Relaxed structures: Fm-3m Li2S(111) on F-43m AlP(111)A

4 cells of Li2S(111) on 4 of AlP(111)A, with [1-10] along [10-1]; the film is strained by −3.5% and −3.5% in the plane and +1.5% along its normal. The learned potential PET-MAD placed the film on the substrate, for up to three pairs of terminations. DFT then relaxed up to 6 Å on each side of the interface, with the rest of the substrate held and the rest of the film rigid, and the same atoms of each slab alone.

The interface (28 Al, 48 Li, 28 P and 24 S atoms), relaxed in r2SCAN+rVV10:
128
Lattice="7.7267 0 0 3.8633 6.6915 0 0 0 53.76" pbc="T T F"
Al 1.93 1.121 6.827
P 9.656 5.578 7.553
P 3.769 2.177 7.724
P 7.816 2.178 7.721
P 5.794 5.691 7.721
Al 5.791 3.353 8.244
Al 9.656 3.514 8.6
Al 7.87 6.61 8.601
Al 11.445 6.61 8.598
P 5.795 3.346 10.713
P 9.659 3.352 10.939
P 7.732 6.689 10.939
P 11.585 6.688 10.938
Al 1.932 1.115 11.662
Al 5.795 1.115 11.662
Al 3.863 4.461 11.662
Al 7.727 4.461 11.662
P 1.932 1.115 14.028
P 5.795 1.115 14.028
P 3.863 4.461 14.028
P 7.727 4.461 14.028
Al 3.863 2.231 14.817
Al 7.727 2.231 14.817
Al 5.795 5.576 14.817
Al 9.658 5.576 14.817
P 3.863 2.231 17.182
P 7.727 2.231 17.182
P 5.795 5.576 17.182
P 9.658 5.576 17.182
Al 0 0 17.971
Al 3.863 0 17.971
Al 1.932 3.346 17.971
Al 5.795 3.346 17.971
P 0 0 20.337
P 3.863 0 20.337
P 1.932 3.346 20.337
P 5.795 3.346 20.337
Al 1.932 1.115 21.125
Al 5.795 1.115 21.125
Al 3.863 4.461 21.125
Al 7.727 4.461 21.125
P 1.922 1.107 23.487
P 5.802 1.107 23.487
P 3.862 4.468 23.487
P 7.726 4.458 23.502
Al 3.862 2.227 24.213
Al 7.725 2.223 24.303
Al 5.79 5.575 24.303
Al 9.661 5.575 24.303
P 3.862 2.224 26.595
P 7.726 2.094 26.663
P 5.683 5.635 26.664
P 9.77 5.635 26.664
Al 5.871 3.383 27.18
Al 9.581 3.384 27.181
Al 7.726 6.597 27.181
Li 1.461 0.838 28.381
Li 6.265 0.838 28.381
Li 3.863 5.002 28.373
Li 7.726 4.453 28.936
S 1.93 3.337 29.576
S 5.795 3.337 29.576
S 7.726 6.683 29.577
S 3.863 6.683 29.947
Li 3.862 2.223 30.312
Li 7.726 2.198 30.514
Li 5.772 5.579 30.513
Li 9.679 5.579 30.513
Li 3.861 0.001 32.118
Li 1.938 3.332 32.119
Li 5.785 3.332 32.118
Li 3.862 6.683 32.234
S 3.861 2.222 32.932
S 7.725 2.244 32.996
S 5.812 5.556 32.996
S 9.637 5.556 32.996
Li 1.93 1.106 33.833
Li 5.793 1.106 33.833
Li 3.861 4.452 33.833
Li 7.725 4.452 33.833
Li 3.862 2.221 35.453
Li 7.725 2.221 35.453
Li 5.793 5.567 35.453
Li 9.657 5.567 35.453
S 1.93 1.106 36.301
S 5.793 1.106 36.301
S 3.861 4.452 36.301
S 7.725 4.452 36.301
Li 1.93 3.337 37.15
Li 5.793 3.337 37.15
Li 3.861 6.683 37.15
Li 7.725 6.683 37.15
Li 1.93 1.106 38.77
Li 5.793 1.106 38.77
Li 3.862 4.452 38.77
Li 7.725 4.452 38.77
S 1.93 3.337 39.618
S 5.793 3.337 39.618
S 3.861 6.682 39.618
S 7.725 6.682 39.618
Li 3.861 2.222 40.467
Li 7.725 2.222 40.467
Li 5.793 5.567 40.467
Li 9.656 5.567 40.467
Li 1.93 3.337 42.087
Li 5.793 3.337 42.087
Li 3.862 6.682 42.087
Li 7.725 6.682 42.087
S 3.86 2.221 42.918
S 7.723 2.221 42.918
S 5.792 5.567 42.918
S 9.655 5.567 42.918
Li 1.928 1.105 43.773
Li 5.791 1.105 43.773
Li 3.86 4.45 43.773
Li 7.723 4.45 43.773
Li 3.867 2.226 45.372
Li 7.731 2.226 45.372
Li 5.799 5.572 45.372
Li 9.662 5.572 45.372
S 1.933 1.107 46.255
S 5.796 1.107 46.255
S 3.864 4.453 46.255
S 7.728 4.453 46.255
Li 1.932 3.337 46.982
Li 5.795 3.337 46.982
Li 3.864 6.683 46.982
Li 7.727 6.683 46.982

The strained slab of Fm-3m Li2S(111) alone (48 Li and 24 S atoms), relaxed in r2SCAN+rVV10:
72
Lattice="7.7267 0 0 3.8633 6.6915 0 0 0 32" pbc="T T F"
Li 1.928 1.105 6.986
Li 5.79 1.105 6.983
Li 3.859 4.449 6.984
Li 7.723 4.451 6.983
S 1.928 3.336 7.706
S 5.794 3.337 7.706
S 3.861 6.681 7.709
S 7.723 6.681 7.706
Li 3.862 2.221 8.586
Li 7.724 2.221 8.584
Li 5.792 5.567 8.585
Li 9.656 5.567 8.585
Li 1.928 3.336 10.183
Li 5.792 3.336 10.183
Li 3.86 6.682 10.179
Li 7.723 6.681 10.182
S 3.86 2.221 11.037
S 7.724 2.221 11.037
S 5.792 5.566 11.037
S 9.655 5.566 11.037
Li 1.928 1.106 11.869
Li 5.792 1.106 11.869
Li 3.86 4.452 11.869
Li 7.723 4.452 11.869
Li 3.86 2.221 13.488
Li 7.724 2.221 13.488
Li 5.792 5.567 13.488
Li 9.655 5.567 13.488
S 1.928 1.105 14.337
S 5.792 1.105 14.337
S 3.86 4.451 14.337
S 7.723 4.451 14.337
Li 1.928 3.336 15.185
Li 5.792 3.336 15.185
Li 3.86 6.682 15.185
Li 7.723 6.682 15.185
Li 1.929 1.106 16.805
Li 5.792 1.106 16.805
Li 3.86 4.451 16.805
Li 7.724 4.451 16.805
S 1.928 3.336 17.654
S 5.792 3.336 17.654
S 3.86 6.682 17.654
S 7.723 6.682 17.654
Li 3.86 2.221 18.502
Li 7.723 2.221 18.502
Li 5.792 5.567 18.502
Li 9.655 5.567 18.502
Li 1.929 3.336 20.122
Li 5.792 3.336 20.122
Li 3.86 6.682 20.122
Li 7.724 6.682 20.122
S 3.859 2.22 20.953
S 7.722 2.22 20.953
S 5.79 5.566 20.953
S 9.654 5.566 20.953
Li 1.927 1.104 21.808
Li 5.79 1.104 21.808
Li 3.859 4.45 21.808
Li 7.722 4.45 21.808
Li 3.866 2.225 23.407
Li 7.73 2.225 23.407
Li 5.798 5.571 23.407
Li 9.661 5.571 23.407
S 1.931 1.107 24.291
S 5.795 1.107 24.291
S 3.863 4.452 24.291
S 7.726 4.452 24.291
Li 1.931 3.337 25.017
Li 5.794 3.337 25.017
Li 3.862 6.682 25.017
Li 7.726 6.682 25.017

The interface (28 Al, 48 Li, 28 P and 24 S atoms), relaxed in r2SCAN+rVV10:
128
Lattice="7.7267 0 0 3.8633 6.6915 0 0 0 56" pbc="T T F"
P 3.901 2.259 7.324
P 7.685 2.257 7.323
P 5.793 5.533 7.322
Al 0.399 0.234 8.316
Al 3.464 0.234 8.316
Al 1.93 2.893 8.316
Al 5.794 3.351 8.283
P 9.658 3.374 10.634
P 7.748 6.683 10.636
P 11.57 6.683 10.633
P 5.795 3.35 10.661
Al 1.931 1.119 11.429
Al 5.796 1.139 11.422
Al 3.88 4.456 11.422
Al 7.71 4.455 11.422
P 1.932 1.115 13.795
P 5.795 1.115 13.795
P 3.863 4.461 13.795
P 7.727 4.461 13.795
Al 3.863 2.231 14.584
Al 7.727 2.231 14.584
Al 5.795 5.576 14.584
Al 9.658 5.576 14.584
P 3.863 2.231 16.95
P 7.727 2.231 16.95
P 5.795 5.576 16.95
P 9.658 5.576 16.95
Al 0 0 17.738
Al 3.863 0 17.738
Al 1.932 3.346 17.738
Al 5.795 3.346 17.738
P 0 0 20.104
P 3.863 0 20.104
P 1.932 3.346 20.104
P 5.795 3.346 20.104
Al 1.932 1.115 20.892
Al 5.795 1.115 20.892
Al 3.863 4.461 20.892
Al 7.727 4.461 20.892
P 5.796 1.207 23.233
P 3.945 4.413 23.232
P 7.646 4.413 23.232
P 1.933 1.114 23.353
Al 9.659 5.575 23.524
Al 3.861 2.227 24.195
Al 7.732 2.227 24.194
Al 5.796 5.579 24.194
P 9.66 5.573 25.734
P 3.873 2.232 26.666
P 7.719 2.232 26.665
P 5.796 5.564 26.666
Al 9.659 3.664 27.097
Al 8.007 6.527 27.097
Al 11.312 6.527 27.098
Al 5.796 3.343 27.557
P 9.659 5.572 28.696
S 5.798 3.342 29.888
Li 5.795 0.833 30.221
Li 3.623 4.594 30.221
Li 7.968 4.597 30.221
Li 1.933 1.111 30.535
S 0.023 0.008 31.478
S 3.842 0.009 31.48
S 1.931 3.316 31.479
Li 7.757 2.208 32.14
Li 5.795 5.609 32.143
Li 3.823 2.204 32.153
Li 9.659 5.572 32.205
Li 9.654 3.356 33.846
Li 7.738 6.677 33.846
Li 11.576 6.679 33.844
Li 5.792 3.34 34.204
S 3.869 2.229 34.72
S 7.715 2.23 34.719
S 5.793 5.56 34.719
S 9.657 5.571 34.768
Li 1.929 1.109 35.585
Li 5.792 1.109 35.585
Li 3.861 4.455 35.585
Li 7.724 4.455 35.585
Li 3.861 2.225 37.205
Li 7.724 2.225 37.205
Li 5.793 5.57 37.205
Li 9.656 5.57 37.205
S 1.929 1.109 38.053
S 5.792 1.109 38.053
S 3.861 4.455 38.053
S 7.724 4.455 38.053
Li 1.929 3.34 38.902
Li 5.792 3.34 38.902
Li 3.861 6.686 38.902
Li 7.724 6.686 38.902
Li 1.929 1.109 40.521
Li 5.793 1.109 40.521
Li 3.861 4.455 40.521
Li 7.724 4.455 40.521
S 1.929 3.34 41.37
S 5.792 3.34 41.37
S 3.861 6.686 41.37
S 7.724 6.686 41.37
Li 3.861 2.225 42.218
Li 7.724 2.225 42.218
Li 5.792 5.571 42.218
Li 9.656 5.571 42.218
Li 1.929 3.34 43.838
Li 5.793 3.34 43.838
Li 3.861 6.686 43.838
Li 7.724 6.686 43.838
S 3.859 2.224 44.669
S 7.723 2.224 44.669
S 5.791 5.57 44.669
S 9.654 5.57 44.669
Li 1.927 1.108 45.525
Li 5.791 1.108 45.525
Li 3.859 4.453 45.525
Li 7.722 4.453 45.525
Li 3.867 2.229 47.124
Li 7.73 2.229 47.124
Li 5.798 5.575 47.124
Li 9.662 5.575 47.124
S 1.932 1.11 48.007
S 5.795 1.11 48.007
S 3.864 4.456 48.007
S 7.727 4.456 48.007
Li 1.931 3.34 48.733
Li 5.795 3.34 48.733
Li 3.863 6.686 48.733
Li 7.726 6.686 48.733
